Relaxed structures from a DFT study of an O vacancy near the interface of SiO2 on Si(001) (model 2)

They can include metastable forms and reference structures, such as a clean host or a free molecule. Learned potentials proposed many of the starting structures, and made any amorphous part.

A reaction's end (H8O84Si167), relaxed in r2SCAN:
259
Lattice="12.1738 0 0 0 12.1738 0 0.0833 -0.0539 29.9199" pbc="T T T"
H 12.088 8.186 0.061
Si 9.04 6.958 0.254
Si 7.008 10.741 0.555
Si 4.108 5.245 0.691
O 7.816 7.915 0.726
Si 0.93 0.401 0.829
O 8.607 5.557 0.939
H 3.518 1.227 1.142
Si 10.062 2.998 1.106
O 3.881 6.803 1.063
Si 11.15 7.752 1.109
O 2.045 11.417 1.145
Si 4.903 1.758 1.229
Si 0.021 4.084 1.238
Si 10.905 11.633 1.263
O 2.992 9.098 1.884
Si 7.298 8.853 1.981
Si 6.146 0.056 2.217
Si 8.738 4.578 2.245
Si 1.138 2.325 2.306
Si 4.739 3.753 2.384
Si 3.546 7.65 2.417
Si 9.927 1.139 2.491
Si 12.057 6.062 2.466
Si 10.995 9.652 2.477
Si 2.518 10.56 2.455
Si 6.744 4.265 3.539
Si 5.585 8 3.522
Si 7.935 0.656 3.636
Si 9.037 9.189 3.633
Si 4.358 11.492 3.615
Si 2.961 2.995 3.685
Si 1.803 6.669 3.698
Si 10.281 5.452 3.825
Si 0.644 10.217 3.829
Si 11.654 1.804 3.88
Si 6.142 6.121 4.894
Si 3.689 1.156 4.974
Si 7.322 2.472 4.989
Si 2.403 4.833 5.045
Si 9.652 7.345 5.042
Si 4.948 9.715 5.02
Si 8.506 10.994 5.021
Si 0.063 12.1 5.13
Si 10.986 3.65 5.157
Si 1.236 8.423 5.162
Si 5.503 1.819 6.341
Si 4.306 5.469 6.296
Si 1.911 0.556 6.414
Si 9.129 3.025 6.42
Si 7.873 6.694 6.396
Si 11.518 7.878 6.425
Si 3.117 9.088 6.396
Si 6.723 10.352 6.398
Si 10.353 11.533 6.402
Si 0.634 4.264 6.479
Si 6.124 0.004 7.724
Si 4.904 3.65 7.7
Si 3.703 7.262 7.726
Si 9.763 1.188 7.755
Si 1.274 2.395 7.761
Si 8.521 4.865 7.752
Si 12.165 6.082 7.808
Si 7.307 8.522 7.753
Si 10.962 9.719 7.771
Si 2.505 10.912 7.764
Si 7.947 0.574 9.098
Si 11.612 1.77 9.104
Si 3.096 3.034 9.098
Si 6.712 4.232 9.107
Si 10.34 5.451 9.136
Si 1.863 6.708 9.102
Si 5.495 7.897 9.103
Si 9.136 9.108 9.111
Si 0.648 10.321 9.1
Si 4.325 11.559 9.095
Si 10.972 3.592 10.442
Si 2.482 4.876 10.437
Si 6.129 6.082 10.448
Si 4.907 9.736 10.449
Si 3.713 1.195 10.456
Si 7.321 2.378 10.451
Si 9.757 7.305 10.472
Si 1.261 8.524 10.489
Si 8.561 10.936 10.472
Si 0.059 12.125 10.489
Si 0.634 4.252 11.748
Si 1.917 0.55 11.828
Si 5.515 1.784 11.847
Si 9.154 2.94 11.795
Si 4.315 5.479 11.803
Si 7.939 6.703 11.82
Si 11.58 7.922 11.831
Si 3.097 9.168 11.83
Si 6.723 10.344 11.802
Si 10.404 11.492 11.846
Si 1.316 2.44 13.059
Si 8.543 4.805 13.066
Si 12.162 6.058 13.112
Si 3.733 7.333 13.131
Si 9.766 1.12 13.192
Si 4.949 3.656 13.16
Si 7.372 8.57 13.168
Si 6.06 12.1 13.214
Si 11.022 9.708 13.291
Si 2.504 10.93 13.295
Si 11.706 1.776 14.376
Si 10.317 5.385 14.443
Si 1.841 6.731 14.357
Si 7.896 0.463 14.536
Si 3.102 3.066 14.456
Si 6.797 4.248 14.511
Si 5.562 7.966 14.507
Si 9.16 9.103 14.632
Si 0.688 10.315 14.688
Si 4.309 11.514 14.73
Si 11.085 3.561 15.721
Si 2.572 4.992 15.691
Si 7.453 2.382 15.793
Si 6.399 6.195 15.795
Si 9.441 7.079 15.831
Si 0.12 0.102 15.907
Si 3.696 1.329 15.903
Si 1.205 8.348 15.938
Si 4.905 9.594 16.121
Si 8.505 10.894 16.07
O 7.91 6.65 16.422
Si 9.51 2.323 16.931
Si 10.233 0.062 17.032
Si 0.638 4.529 16.976
Si 4.27 6.061 17.006
Si 5.59 2.047 17.123
Si 11.505 7.336 17.09
Si 1.849 0.944 17.317
Si 3.247 8.24 17.27
O 12.141 5.911 17.609
Si 6.777 10.013 17.585
O 5.427 3.411 18
O 5.882 0.866 18.175
H 2.239 12 18.215
H 9.495 2.633 18.359
O 11.293 8.251 18.419
Si 1.542 3.047 18.515
Si 4.371 4.442 18.671
O 3.016 8.528 18.878
O 3.012 3.605 18.974
Si 6.024 11.707 19.048
O 8.926 4.698 19.051
H 8.766 5.635 19.223
O 9.781 10.232 19.339
Si 10.478 11.704 19.282
O 8.85 7.842 19.405
Si 7.311 8.464 19.394
Si 10.233 8.705 19.533
O 6.305 7.194 19.631
O 4.56 11.368 19.672
O 12.025 11.658 19.823
O 0.668 3.012 19.875
O 4.975 4.963 20.084
O 7.941 2.449 20.241
O 9.633 0.441 20.315
O 7.046 12.078 20.257
Si 8.927 3.74 20.362
Si 2.927 8.33 20.485
H 7.179 9.329 20.593
O 10.385 3.139 20.722
Si 5.386 6.391 20.721
O 2.284 0.037 20.79
Si 8.168 0.933 20.803
O 1.434 7.879 20.909
O 10.992 8.633 20.939
O 4.046 7.264 20.999
Si 3.617 11.284 20.981
Si 0.694 12.121 21.142
Si 11.9 2.825 21.161
O 3.196 9.745 21.201
O 8.432 4.683 21.576
O 12.218 1.326 21.684
Si 12.199 7.881 21.703
O 11.706 6.348 21.792
O 6.227 6.043 22.072
H 8.133 0.918 22.27
O 0.597 11.021 22.3
O 4.494 11.73 22.252
O 12.232 3.823 22.378
Si 7.239 4.895 22.633
O 6.486 3.474 22.874
Si 11.906 5.279 22.977
O 0.116 8.63 23.146
Si 12.192 10.202 23.55
Si 4.555 -0.004 23.798
O 4.911 1.564 23.809
O 1.016 5.792 23.794
O 10.673 10.719 23.797
O 10.625 5.338 23.944
O 7.976 5.299 24.025
Si 6.034 2.639 24.191
O 3.104 11.891 24.451
O 5.677 11.374 24.63
Si 9.351 4.804 24.748
O 9.488 3.184 24.756
O 8.174 10.611 24.78
O 7.27 1.85 24.896
O 0.93 10.465 24.87
O 5.463 6.351 24.986
O 6.28 8.852 24.957
Si 9.69 11.082 25.032
O 3.131 5.167 25.073
O 9.615 0.528 25.224
O 5.388 3.716 25.197
Si 1.55 5.387 25.244
Si 6.692 10.364 25.354
Si 8.792 1.907 25.464
Si 2.343 10.948 25.51
Si 4.639 5.085 25.567
O 0.853 3.968 25.656
Si 6.004 7.576 25.892
O 3.273 9.683 25.909
O 9.325 5.422 26.247
O 1.224 6.614 26.248
O 10.281 10.183 26.241
O 2.843 2.44 26.519
O 7.37 7.186 26.664
Si 1.314 2.895 26.788
O 0.388 1.543 26.856
O 2.094 11.733 26.897
O 8.762 2.22 27.045
O 4.864 7.924 26.988
O 6.639 10.514 26.986
H 3.559 2.61 27.141
O 4.667 5.177 27.183
Si 8.268 6.016 27.32
Si 3.71 8.993 27.32
O 11.992 8.503 27.533
Si 1.063 7.43 27.637
Si 11.089 9.868 27.594
Si 0.859 0.218 27.695
O 7.274 4.807 27.769
O 11.961 11.203 27.895
O 2.407 8.285 27.966
O 5.405 2.912 28.088
O 1.155 3.681 28.174
Si 5.742 4.504 28.174
O 5.508 0.292 28.269
O 4.381 10.073 28.339
Si 5.812 10.861 28.367
O 9.251 0.143 28.52
Si 8.861 1.715 28.559
O 9.086 6.643 28.568
O 0.903 6.272 28.778
O 9.958 9.772 28.776
Si 5.85 1.675 29.05
O 1.262 0.737 29.179
O 7.441 1.836 29.317
Si 1.308 4.778 29.328
O 9.875 2.636 29.416
O 5.497 5.106 29.644
Si 9.366 11.084 29.605
O 2.878 4.721 29.784

A reaction's end (H8O84Si167), relaxed in HSE06:
259
Lattice="12.1738 0 0 0 12.1738 0 0.0833 -0.0539 29.9199" pbc="T T T"
H 12.106 8.151 0.072
Si 9.046 6.931 0.224
Si 7.028 10.736 0.564
Si 4.097 5.254 0.688
O 7.84 7.917 0.695
Si 0.927 0.399 0.852
O 8.598 5.563 0.959
Si 10.043 3 1.116
O 3.899 6.803 1.099
Si 11.145 7.741 1.109
H 3.525 1.223 1.191
Si 12.176 4.091 1.239
O 2.045 11.427 1.183
Si 4.914 1.75 1.258
Si 10.908 11.631 1.298
O 2.991 9.101 1.918
Si 7.316 8.835 1.967
Si 6.155 0.044 2.24
Si 1.126 2.337 2.314
Si 8.733 4.587 2.265
Si 4.741 3.76 2.385
Si 3.547 7.654 2.445
Si 9.921 1.144 2.51
Si 12.045 6.063 2.485
Si 10.995 9.639 2.491
Si 2.516 10.562 2.485
Si 5.591 8.008 3.538
Si 6.736 4.274 3.56
Si 9.032 9.185 3.644
Si 4.358 11.496 3.64
Si 7.931 0.659 3.663
Si 2.957 3.007 3.692
Si 1.793 6.676 3.72
Si 10.273 5.458 3.847
Si 11.648 1.815 3.895
Si 0.636 10.217 3.852
Si 6.133 6.129 4.919
Si 3.681 1.168 4.99
Si 7.31 2.479 5.011
Si 4.944 9.719 5.044
Si 8.496 10.993 5.04
Si 2.394 4.84 5.065
Si 9.641 7.351 5.068
Si 0.05 12.107 5.146
Si 10.976 3.658 5.179
Si 1.226 8.428 5.19
Si 4.293 5.484 6.325
Si 1.898 0.567 6.431
Si 5.488 1.835 6.367
Si 9.115 3.038 6.442
Si 7.859 6.707 6.425
Si 3.107 9.097 6.423
Si 6.71 10.366 6.428
Si 10.34 11.542 6.422
Si 0.623 4.275 6.503
Si 11.505 7.889 6.452
Si 4.887 3.666 7.732
Si 6.1 0.021 7.755
Si 9.745 1.199 7.776
Si 1.258 2.404 7.784
Si 8.506 4.878 7.779
Si 12.15 6.094 7.836
Si 3.687 7.276 7.763
Si 7.285 8.537 7.786
Si 10.944 9.732 7.798
Si 2.488 10.926 7.789
Si 7.927 0.595 9.123
Si 11.593 1.785 9.128
Si 3.074 3.045 9.132
Si 6.694 4.257 9.138
Si 1.842 6.721 9.138
Si 5.471 7.927 9.149
Si 9.114 9.127 9.14
Si 0.628 10.338 9.129
Si 4.296 11.585 9.134
Si 10.323 5.469 9.166
Si 3.674 1.215 10.511
Si 7.295 2.399 10.479
Si 10.95 3.607 10.468
Si 2.456 4.883 10.474
Si 6.113 6.109 10.487
Si 9.732 7.324 10.503
Si 1.234 8.542 10.521
Si 4.879 9.773 10.5
Si 8.537 10.959 10.499
Si 0.033 12.142 10.52
Si 9.128 2.966 11.82
Si 0.605 4.261 11.789
Si 4.295 5.493 11.829
Si 6.704 10.393 11.846
Si 1.864 0.578 11.891
Si 5.493 1.805 11.883
Si 7.92 6.737 11.867
Si 11.55 7.945 11.865
Si 3.054 9.205 11.873
Si 10.376 11.516 11.876
Si 1.24 2.459 13.143
Si 8.511 4.825 13.102
Si 12.124 6.073 13.137
Si 3.712 7.357 13.137
Si 9.725 1.145 13.216
Si 4.925 3.673 13.196
Si 7.363 8.626 13.212
Si 10.995 9.736 13.326
Si 6.049 12.145 13.279
Si 2.443 10.958 13.364
Si 1.815 6.761 14.352
Si 11.597 1.815 14.466
Si 3.074 3.068 14.484
Si 10.282 5.407 14.481
Si 5.538 7.989 14.509
Si 7.893 0.536 14.606
Si 6.775 4.25 14.559
Si 9.142 9.195 14.694
Si 0.607 10.365 14.777
Si 4.28 11.524 14.762
Si 2.543 5.019 15.672
Si 10.93 3.576 15.833
Si 6.384 6.222 15.784
Si 9.412 7.134 15.829
Si 3.668 1.327 15.939
Si 7.47 2.435 15.906
Si 12.156 0.167 16.025
Si 1.196 8.356 15.959
Si 4.891 9.592 16.133
Si 8.512 11.01 16.161
O 7.891 6.678 16.424
Si 0.608 4.497 16.918
Si 4.253 6.066 16.974
Si 11.5 7.317 17.078
Si 5.575 2.009 17.166
Si 10.111 0.312 17.257
Si 1.806 0.946 17.332
Si 3.241 8.232 17.289
Si 9.346 2.634 17.379
O 12.028 5.834 17.606
Si 6.784 10.001 17.565
O 5.421 3.399 18.002
O 5.846 0.839 18.241
H 2.186 12.007 18.236
Si 1.525 3.049 18.479
O 11.353 8.113 18.482
Si 4.349 4.437 18.621
H 10.639 5.24 18.678
O 2.995 3.604 18.91
O 3.012 8.477 18.901
Si 5.999 11.636 19.046
O 9.861 5.086 19.246
O 9.884 10.167 19.186
O 8.902 7.811 19.436
Si 7.35 8.433 19.363
Si 10.478 11.666 19.402
H 9.421 5.922 19.473
O 6.316 7.179 19.535
Si 10.294 8.669 19.542
O 4.542 11.278 19.663
O 0.666 3.088 19.845
Si 9.044 3.365 19.834
O 12.047 11.646 19.861
O 8.015 2.078 20.037
O 4.918 4.973 20.03
O 7.032 11.845 20.275
Si 2.957 8.284 20.51
O 9.626 0.09 20.637
O 10.385 2.864 20.617
Si 5.431 6.368 20.648
H 7.209 9.268 20.577
O 2.324 -0.007 20.789
O 8.223 4.421 20.843
Si 8.137 0.7 20.861
O 4.125 7.265 21.008
O 1.474 7.811 20.952
O 11.048 8.667 20.952
Si 3.635 11.225 20.992
Si 11.905 2.791 21.112
O 3.19 9.699 21.23
Si 0.745 12.109 21.158
O 0.171 1.346 21.678
Si 0.061 7.893 21.735
O 11.68 6.385 21.849
O 6.359 5.932 21.904
Si 7.379 4.686 22.199
H 7.942 0.836 22.306
O 12.117 3.835 22.308
O 0.628 11.04 22.334
O 4.515 11.667 22.26
O 6.602 3.333 22.666
Si 11.956 5.277 22.98
O 0.17 8.649 23.168
O 8.293 5.106 23.48
Si 12.228 10.216 23.576
O 4.983 1.542 23.736
O 1.139 5.718 23.711
Si 4.595 -0.014 23.787
O 10.703 10.701 23.819
Si 6.129 2.62 24.043
O 10.803 5.337 24.09
O 3.149 11.922 24.469
Si 9.406 4.763 24.609
O 5.709 11.377 24.638
O 7.345 1.869 24.818
O 9.583 3.16 24.771
O 8.197 10.618 24.797
O 0.966 10.499 24.887
O 5.49 3.747 24.993
O 3.228 5.211 25.005
O 5.602 6.348 24.954
O 6.313 8.864 24.988
Si 9.716 11.075 25.042
O 9.657 0.517 25.228
Si 1.645 5.381 25.193
Si 8.84 1.9 25.45
Si 6.718 10.376 25.374
Si 4.742 5.078 25.465
Si 2.381 10.98 25.521
O 0.976 3.965 25.645
Si 6.018 7.583 25.904
O 3.296 9.707 25.911
O 9.104 5.451 26.046
O 1.267 6.611 26.184
O 10.289 10.178 26.255
O 2.909 2.432 26.558
Si 1.383 2.893 26.794
O 7.325 7.226 26.78
O 0.446 1.548 26.859
O 4.807 7.873 26.929
O 2.136 11.748 26.916
O 8.76 2.189 27.036
O 6.653 10.535 27.003
O 4.734 5.104 27.081
H 3.623 2.6 27.179
Si 8.234 5.999 27.293
Si 3.706 8.977 27.303
O 11.999 8.489 27.499
Si 1.068 7.413 27.58
Si 11.117 9.864 27.592
Si 0.89 0.218 27.705
O 7.284 4.776 27.787
O 2.397 8.278 27.937
O 11.998 11.194 27.875
O 5.4 2.883 28.104
O 1.178 3.669 28.18
Si 5.745 4.474 28.152
O 5.46 0.261 28.31
O 4.415 10.007 28.345
Si 5.816 10.841 28.384
O 9.291 0.144 28.54
O 9.12 6.557 28.538
Si 8.859 1.702 28.555
O 0.885 6.258 28.717
O 10.005 9.778 28.791
Si 5.836 1.644 29.066
O 1.256 0.722 29.201
O 7.431 1.78 29.298
Si 1.288 4.785 29.317
O 9.834 2.645 29.431
O 5.445 5.112 29.594
Si 9.395 11.081 29.617
O 2.84 4.758 29.817

A reaction's end (H8O84Si167), relaxed in HSE06:
259
Lattice="12.1738 0 0 0 12.1738 0 0.0833 -0.0539 29.9199" pbc="T T T"
H 12.067 8.163 0.08
Si 9.024 6.947 0.284
Si 7.012 10.735 0.571
Si 4.106 5.245 0.714
O 7.804 7.905 0.756
Si 0.93 0.394 0.852
O 8.601 5.552 0.976
Si 10.055 2.995 1.132
O 3.906 6.8 1.098
Si 11.134 7.742 1.135
H 3.518 1.218 1.196
O 2.048 11.419 1.176
Si 4.905 1.748 1.259
Si 0.01 4.082 1.261
Si 10.91 11.624 1.293
O 2.993 9.094 1.909
Si 7.296 8.853 2.003
Si 6.154 0.048 2.236
Si 1.135 2.324 2.318
Si 8.739 4.573 2.277
Si 4.745 3.749 2.4
Si 3.55 7.65 2.441
Si 9.931 1.133 2.512
Si 12.05 6.059 2.49
Si 10.996 9.643 2.5
Si 2.521 10.555 2.477
Si 5.587 8.004 3.545
Si 6.744 4.26 3.56
Si 4.364 11.486 3.629
Si 7.938 0.651 3.653
Si 2.962 2.99 3.694
Si 1.802 6.666 3.712
Si 9.036 9.187 3.65
Si 10.281 5.449 3.849
Si 0.646 10.211 3.846
Si 11.658 1.802 3.894
Si 6.145 6.12 4.906
Si 3.693 1.153 4.98
Si 7.324 2.467 5.003
Si 4.951 9.716 5.037
Si 8.509 10.992 5.035
Si 2.404 4.828 5.052
Si 9.651 7.345 5.057
Si 0.065 12.097 5.139
Si 10.99 3.646 5.171
Si 1.238 8.418 5.176
Si 5.504 1.815 6.348
Si 4.308 5.465 6.3
Si 1.914 0.553 6.417
Si 9.131 3.02 6.428
Si 7.874 6.691 6.406
Si 11.519 7.875 6.433
Si 3.119 9.085 6.404
Si 6.727 10.35 6.409
Si 10.356 11.53 6.409
Si 0.638 4.262 6.487
Si 6.126 0.003 7.728
Si 4.907 3.648 7.701
Si 3.705 7.258 7.727
Si 9.767 1.184 7.758
Si 1.279 2.391 7.762
Si 8.523 4.861 7.755
Si 12.167 6.08 7.811
Si 7.308 8.519 7.758
Si 10.965 9.717 7.774
Si 2.506 10.911 7.765
Si 7.95 0.57 9.096
Si 11.617 1.766 9.101
Si 3.099 3.031 9.096
Si 6.714 4.228 9.105
Si 10.342 5.448 9.136
Si 1.865 6.707 9.1
Si 5.495 7.894 9.102
Si 9.138 9.106 9.11
Si 0.651 10.319 9.099
Si 4.326 11.556 9.092
Si 3.716 1.192 10.45
Si 7.323 2.374 10.445
Si 10.975 3.588 10.434
Si 2.484 4.874 10.429
Si 6.132 6.08 10.441
Si 4.907 9.733 10.441
Si 9.76 7.304 10.467
Si 1.264 8.524 10.483
Si 8.564 10.934 10.467
Si 0.061 12.123 10.484
Si 0.637 4.25 11.735
Si 1.921 0.546 11.817
Si 5.518 1.78 11.837
Si 9.158 2.934 11.782
Si 4.317 5.478 11.791
Si 7.941 6.702 11.81
Si 11.583 7.924 11.821
Si 3.099 9.168 11.821
Si 6.723 10.344 11.788
Si 10.407 11.49 11.837
Si 1.318 2.438 13.04
Si 8.546 4.801 13.044
Si 4.952 3.654 13.14
Si 12.165 6.057 13.093
Si 3.738 7.333 13.115
Si 9.767 1.117 13.181
Si 7.374 8.573 13.151
Si 6.059 12.095 13.202
Si 11.027 9.71 13.28
Si 2.506 10.929 13.283
Si 1.844 6.732 14.334
Si 11.709 1.772 14.354
Si 3.103 3.065 14.43
Si 10.321 5.38 14.415
Si 7.897 0.458 14.519
Si 6.801 4.244 14.485
Si 5.565 7.969 14.488
Si 9.159 9.108 14.61
Si 0.692 10.317 14.675
Si 4.309 11.511 14.717
Si 11.09 3.56 15.69
Si 2.577 4.993 15.659
Si 7.45 2.378 15.765
Si 6.409 6.194 15.759
Si 9.445 7.079 15.791
Si 0.124 0.109 15.889
Si 3.695 1.331 15.879
Si 1.211 8.345 15.915
Si 4.908 9.59 16.106
Si 8.507 10.896 16.053
O 7.918 6.648 16.381
Si 9.509 2.326 16.892
Si 0.641 4.534 16.941
Si 10.235 0.07 17.006
Si 4.281 6.06 16.961
Si 5.587 2.049 17.098
Si 11.505 7.335 17.052
Si 3.251 8.228 17.245
Si 1.849 0.967 17.296
O 12.135 5.91 17.563
Si 6.779 10.021 17.568
O 5.426 3.414 17.968
O 5.863 0.863 18.146
H 2.238 12.033 18.203
H 9.472 2.656 18.315
O 11.287 8.24 18.382
Si 1.549 3.074 18.491
Si 4.382 4.455 18.636
O 3.018 3.632 18.94
O 3.013 8.485 18.856
Si 6.022 11.716 19.029
O 8.939 4.701 19.055
H 8.793 5.636 19.229
O 9.816 10.234 19.305
Si 10.492 11.711 19.259
O 8.857 7.858 19.392
Si 7.323 8.485 19.386
Si 10.248 8.704 19.506
O 6.312 7.226 19.637
O 4.571 11.374 19.672
O 12.035 11.686 19.803
O 0.684 3.057 19.855
O 4.988 4.983 20.043
O 7.963 2.447 20.231
O 7.051 12.091 20.227
O 9.637 0.431 20.293
Si 8.945 3.737 20.358
Si 2.931 8.311 20.465
H 7.204 9.363 20.575
O 10.405 3.14 20.7
Si 5.398 6.397 20.706
O 2.292 0.027 20.781
Si 8.179 0.929 20.784
O 1.445 7.86 20.906
O 11.013 8.624 20.905
O 4.055 7.259 20.992
Si 3.62 11.273 20.971
Si 0.701 -0.034 21.125
Si 11.922 2.853 21.14
O 3.195 9.734 21.161
O 8.448 4.666 21.578
O 0.08 1.358 21.655
Si 12.208 7.888 21.696
O 11.702 6.365 21.822
O 6.24 6.029 22.049
H 8.138 0.903 22.249
O 0.571 11.057 22.292
O 4.48 11.695 22.259
O 12.232 3.845 22.366
Si 7.251 4.888 22.624
O 6.495 3.473 22.873
Si 11.905 5.286 22.993
O 0.122 8.66 23.123
Si 12.193 10.225 23.541
Si 4.569 -0.02 23.796
O 4.939 1.542 23.782
O 1.011 5.786 23.817
O 10.675 10.723 23.815
O 7.985 5.295 24.015
O 10.629 5.329 23.965
Si 6.035 2.637 24.183
O 3.13 11.899 24.478
O 5.696 11.356 24.618
O 9.486 3.191 24.795
Si 9.347 4.808 24.763
O 0.945 10.484 24.848
O 8.182 10.594 24.809
O 7.269 1.869 24.908
O 5.467 6.34 24.998
O 6.287 8.84 24.981
Si 9.692 11.083 25.049
O 3.122 5.186 25.101
O 9.6 0.528 25.229
O 5.355 3.705 25.173
Si 1.542 5.391 25.27
Si 6.695 10.353 25.369
Si 8.787 1.909 25.484
Si 2.344 10.96 25.517
Si 4.634 5.078 25.57
O 0.853 3.974 25.691
Si 5.993 7.565 25.91
O 3.256 9.692 25.933
O 9.3 5.437 26.255
O 1.202 6.618 26.267
O 10.294 10.199 26.259
O 2.83 2.438 26.543
O 7.342 7.177 26.706
Si 1.31 2.9 26.82
O 0.378 1.554 26.898
O 2.074 11.746 26.897
O 4.836 7.913 26.983
O 6.623 10.519 26.997
O 8.757 2.199 27.068
H 3.549 2.596 27.16
O 4.679 5.157 27.183
Si 8.252 6.01 27.347
Si 3.697 8.989 27.332
O 11.987 8.511 27.557
Si 11.089 9.875 27.616
Si 0.855 0.221 27.719
Si 1.051 7.432 27.654
O 7.27 4.792 27.793
O 11.962 11.205 27.922
O 2.398 8.281 27.978
O 5.395 2.898 28.114
O 1.167 3.686 28.206
Si 5.737 4.488 28.188
O 5.485 0.277 28.301
O 4.385 10.05 28.357
Si 5.806 10.851 28.384
O 9.261 0.147 28.562
Si 8.851 1.711 28.585
O 9.069 6.627 28.599
O 0.892 6.275 28.795
O 9.958 9.779 28.794
Si 5.836 1.659 29.073
O 1.264 0.723 29.204
O 7.426 1.813 29.33
O 9.846 2.643 29.448
Si 1.297 4.788 29.355
Si 9.371 11.082 29.634
O 5.478 5.095 29.651
O 2.857 4.742 29.835
